Relaxed crystal structures

SrMnSb2 (Pnma), relaxed in PBE:
{"group": "Pnma", "cell": {"a": 22.978, "b": 4.403, "c": 4.444}, "sites": [["Sr", "4c", 0.1158, 0.25, 0.7293], ["Mn", "4c", 0.2504, 0.25, 0.2292], ["Sb", "4c", 0.0016, 0.25, 0.2204], ["Sb", "4c", 0.3197, 0.25, 0.7292]]}
